Relaxed structures: Fm-3m KBr(100) on I41/amd CaCrO4(110)

6 cells of KBr(100) on 4 of CaCrO4(110), with [001] along [001]; the film is strained by +4.0% and −4.4% in the plane and +0.4% along its normal. The learned potential PET-MAD placed the film on the substrate, for up to three pairs of terminations. DFT then relaxed up to 6 Å on each side of the interface, with the rest of the substrate held and the rest of the film rigid, and the same atoms of each slab alone.

The interface (36 Br, 32 Ca, 32 Cr, 36 K and 128 O atoms), relaxed in r2SCAN+rVV10:
264
Lattice="3.2694 5.3339 0 -17.4043 10.6678 0 0 0 51.84" pbc="T T F"
O -1.219 1.315 6.631
O -1.49 4.009 6.621
O -9.921 6.649 6.631
O -3.935 6.649 6.631
O -10.192 9.343 6.621
O -4.206 9.343 6.621
O -12.637 11.982 6.631
O -12.908 14.677 6.621
Cr -1.36 2.664 7.522
Cr -10.062 7.998 7.522
Cr -4.076 7.998 7.522
Cr -12.778 13.332 7.522
Ca -5.714 5.333 7.699
Ca 0.272 5.333 7.699
Ca -14.416 10.667 7.699
Ca -8.43 10.667 7.699
O -2.719 2.35 8.434
O -0.013 2.98 8.448
O -11.421 7.684 8.434
O -5.435 7.684 8.434
O -8.715 8.314 8.448
O -2.729 8.314 8.448
O -14.137 13.018 8.434
O -11.431 13.648 8.448
O -4.035 4.981 9.227
O 1.951 4.981 9.227
O -7.394 5.69 9.218
O -1.408 5.69 9.218
O -12.737 10.315 9.227
O -6.751 10.315 9.227
O -16.096 11.024 9.218
O -10.11 11.024 9.218
Ca -4.352 2.667 10.098
Ca 1.634 2.667 10.098
Cr -2.718 5.334 10.136
Cr 3.268 5.334 10.136
Ca -13.054 8.001 10.098
Ca -7.069 8.001 10.098
Cr -11.42 10.668 10.136
Cr -5.434 10.668 10.136
O -2.462 4.003 11.05
O -11.164 9.337 11.05
O -5.178 9.337 11.05
O -13.88 14.671 11.05
O -0.249 1.328 11.054
O -8.951 6.662 11.054
O -2.965 6.662 11.054
O -11.667 11.996 11.054
O -5.447 4.006 11.742
O 0.539 4.006 11.742
O -5.971 6.66 11.739
O 0.014 6.66 11.739
O -14.149 9.34 11.742
O -8.163 9.34 11.742
O -14.674 11.994 11.739
O -8.688 11.994 11.739
Ca -1.358 2.667 12.663
Cr -5.709 5.334 12.663
Cr 0.277 5.334 12.663
Ca -10.06 8.001 12.663
Ca -4.074 8.001 12.663
Cr -14.411 10.668 12.663
Cr -8.426 10.668 12.663
Ca -12.777 13.335 12.663
O -7.026 4.957 13.589
O -1.041 4.957 13.589
O -4.392 5.711 13.589
O 1.593 5.711 13.589
O -15.728 10.291 13.589
O -9.743 10.291 13.589
O -13.094 11.045 13.589
O -7.109 11.045 13.589
O 0.318 2.29 14.289
O -3.034 3.044 14.289
O -8.384 7.624 14.289
O -2.399 7.624 14.289
O -11.736 8.378 14.289
O -5.75 8.378 14.289
O -11.101 12.958 14.289
O -14.453 13.712 14.289
Ca 0 0 15.215
Cr -4.351 2.667 15.215
Cr 1.635 2.667 15.215
Ca -8.702 5.334 15.215
Ca -2.716 5.334 15.215
Cr -13.053 8.001 15.215
Cr -7.067 8.001 15.215
Ca -11.418 10.668 15.215
O -4.613 4.011 16.14
O 1.373 4.011 16.14
O -6.806 6.656 16.14
O -0.82 6.656 16.14
O -13.315 9.345 16.14
O -7.329 9.345 16.14
O -15.508 11.99 16.14
O -9.522 11.99 16.14
O -1.096 1.322 16.84
O -1.62 4.011 16.84
O -9.798 6.656 16.84
O -3.813 6.656 16.84
O -10.322 9.345 16.84
O -4.336 9.345 16.84
O -12.515 11.99 16.84
O -13.039 14.679 16.84
Cr -1.358 2.667 17.766
Ca -5.709 5.334 17.766
Ca 0.277 5.334 17.766
Cr -10.06 8.001 17.766
Cr -4.074 8.001 17.766
Ca -14.411 10.668 17.766
Ca -8.426 10.668 17.766
Cr -12.777 13.335 17.766
O -2.675 2.29 18.692
O -0.041 3.044 18.692
O -11.377 7.624 18.692
O -5.391 7.624 18.692
O -8.743 8.378 18.692
O -2.758 8.378 18.692
O -14.094 12.958 18.692
O -11.46 13.712 18.692
O -4.033 4.957 19.392
O 1.952 4.957 19.392
O -7.385 5.711 19.392
O -1.399 5.711 19.392
O -12.735 10.291 19.392
O -6.75 10.291 19.392
O -16.087 11.045 19.392
O -10.101 11.045 19.392
Cr 0 0 20.318
Ca -4.351 2.667 20.318
Ca 1.635 2.667 20.318
Cr -8.702 5.334 20.318
Cr -2.716 5.334 20.318
Ca -13.053 8.001 20.318
Ca -7.067 8.001 20.318
Cr -11.418 10.668 20.318
O -0.26 1.327 21.249
O -8.975 6.667 21.223
O -2.989 6.672 21.22
O -11.161 9.339 21.238
O -5.189 9.34 21.249
O -11.674 12.003 21.228
O -13.862 14.67 21.226
O -2.459 4.016 21.262
O -5.523 4.027 21.866
O -14.105 9.337 21.936
O -8.213 9.344 21.913
O -14.629 11.994 21.908
O 0.557 4.019 21.971
O -6.043 6.679 21.979
O 0.018 6.677 22.013
O -8.721 12.003 21.965
Cr -5.742 5.318 22.838
Ca -10.084 7.992 22.841
Cr -14.36 10.68 22.839
Ca -12.713 13.349 22.833
Ca -1.337 2.661 22.933
Cr 0.306 5.335 22.908
Ca -4.124 7.985 22.852
Cr -8.451 10.657 22.86
O -4.374 5.664 23.677
O -7.111 11.003 23.744
O -7.003 4.913 23.812
O -0.99 4.934 23.845
O 1.621 5.7 23.814
O -15.663 10.316 23.761
O -9.735 10.287 23.808
O -13.055 11.057 23.759
O -8.366 7.545 24.349
O -2.34 7.563 24.3
O -14.403 13.807 24.324
O -11.676 8.354 24.511
O -11.084 12.935 24.499
O 0.328 2.298 24.573
O -5.71 8.261 24.641
O -2.947 2.949 24.733
Ca -2.732 5.328 25.262
Ca -5.488 10.586 25.336
Cr -15.642 13.37 25.327
Cr -7.163 7.953 25.397
Cr -1.198 8.064 25.388
Ca -17.261 10.683 25.382
Ca -11.466 10.697 25.411
Cr -9.742 13.295 25.401
O -4.808 4.177 26.005
O -7.499 9.346 26.16
O -15.254 12.048 26.171
O 1.633 3.98 26.327
O -13.251 9.297 26.304
O -9.52 11.97 26.318
O -7.122 6.66 26.399
O -1.266 6.89 26.541
Br -12.043 11.699 28.392
K -8.579 10.329 28.457
Br -16.879 10.695 28.498
Br -10.214 7.658 28.606
Br -5.43 8.888 28.64
K -2.274 1.881 28.666
K -15.119 13.31 28.677
Br -0.529 4.473 28.849
K -13.441 8.9 28.839
K -2.811 6.917 28.94
K -7.117 6.207 28.982
Br -4.5 4.283 29.077
Br -8.855 10.261 31.898
K -11.849 11.826 31.945
Br -1.91 1.988 32.032
K -0.297 4.673 32.032
K -10.437 7.56 31.954
K -5.862 8.581 32.002
Br -13.509 9.18 32.031
K -16.502 10.896 31.95
Br -14.76 13.501 31.984
Br -7.525 5.92 32.139
Br -3.056 6.728 32.133
K -4.637 4.024 32.163
K -1.836 2.144 35.306
Br -4.736 3.922 35.306
Br -0.201 4.811 35.306
K -7.637 5.7 35.306
K -3.102 6.589 35.306
Br -10.538 7.478 35.306
Br -6.002 8.367 35.306
K -13.438 9.256 35.306
K -8.903 10.145 35.306
Br -16.339 11.034 35.306
Br -11.804 11.923 35.306
K -14.704 13.701 35.306
Br -1.836 2.144 38.592
K -4.736 3.922 38.592
K -0.201 4.811 38.592
Br -7.637 5.7 38.592
Br -3.102 6.589 38.592
K -10.538 7.478 38.592
K -6.002 8.367 38.592
Br -13.438 9.256 38.592
Br -8.903 10.145 38.592
K -16.339 11.034 38.592
K -11.804 11.923 38.592
Br -14.704 13.701 38.592
K -1.826 2.144 41.878
Br -4.734 3.927 41.868
Br -0.198 4.816 41.868
K -7.627 5.7 41.878
K -3.092 6.589 41.878
Br -10.535 7.483 41.868
Br -6 8.372 41.868
K -13.429 9.256 41.878
K -8.893 10.145 41.878
Br -16.337 11.039 41.868
Br -11.801 11.928 41.868
K -14.695 13.701 41.878
K -4.734 3.917 45.133
K -0.199 4.806 45.133
K -10.536 7.473 45.133
K -6 8.362 45.133
K -16.337 11.029 45.133
K -11.802 11.918 45.133
Br -1.835 2.141 45.161
Br -7.636 5.697 45.161
Br -3.101 6.586 45.161
Br -13.438 9.253 45.161
Br -8.902 10.142 45.161
Br -14.704 13.698 45.161

The strained slab of Fm-3m KBr(100) alone (36 Br and 36 K atoms), relaxed in r2SCAN+rVV10:
72
Lattice="3.2694 5.3339 0 -17.4043 10.6678 0 0 0 30.24" pbc="T T F"
K -1.817 2.132 6.94
Br -4.722 3.921 6.904
Br -0.189 4.8 6.919
K -7.626 5.684 6.945
K -3.081 6.581 6.944
Br -10.53 7.469 6.919
Br -6.001 8.359 6.916
K -13.425 9.233 6.946
K -8.893 10.135 6.943
Br -16.331 11.018 6.92
Br -11.8 11.909 6.911
K -14.689 13.683 6.943
Br -1.834 2.135 10.204
K -4.725 3.907 10.193
K -0.192 4.798 10.197
Br -7.633 5.686 10.211
Br -3.098 6.581 10.205
K -10.528 7.469 10.197
K -6.002 8.354 10.193
Br -13.438 9.246 10.207
Br -8.899 10.14 10.206
K -16.336 11.019 10.196
K -11.799 11.91 10.192
Br -14.702 13.689 10.207
K -1.834 2.138 13.481
Br -4.735 3.916 13.481
Br -0.2 4.805 13.481
K -7.636 5.694 13.481
K -3.1 6.583 13.481
Br -10.536 7.472 13.481
Br -6.001 8.361 13.481
K -13.437 9.25 13.481
K -8.902 10.139 13.481
Br -16.338 11.028 13.481
Br -11.802 11.917 13.481
K -14.703 13.695 13.481
Br -1.834 2.138 16.767
K -4.735 3.916 16.767
K -0.2 4.805 16.767
Br -7.636 5.694 16.767
Br -3.1 6.583 16.767
K -10.536 7.472 16.767
K -6.001 8.361 16.767
Br -13.437 9.25 16.767
Br -8.902 10.139 16.767
K -16.338 11.028 16.767
K -11.802 11.917 16.767
Br -14.703 13.695 16.767
Br -4.732 3.921 20.043
Br -0.197 4.81 20.043
Br -10.534 7.477 20.043
Br -5.998 8.366 20.043
Br -16.335 11.033 20.043
Br -11.8 11.922 20.043
K -1.825 2.138 20.053
K -7.626 5.694 20.053
K -3.091 6.583 20.053
K -13.427 9.25 20.053
K -8.892 10.139 20.053
K -14.693 13.695 20.053
Br -1.834 2.135 23.336
K -4.733 3.911 23.307
K -0.197 4.8 23.307
Br -7.635 5.691 23.336
Br -3.1 6.58 23.336
K -10.534 7.467 23.307
K -5.999 8.356 23.307
Br -13.436 9.247 23.336
Br -8.901 10.136 23.336
K -16.335 11.023 23.307
K -11.8 11.912 23.307
Br -14.702 13.692 23.336
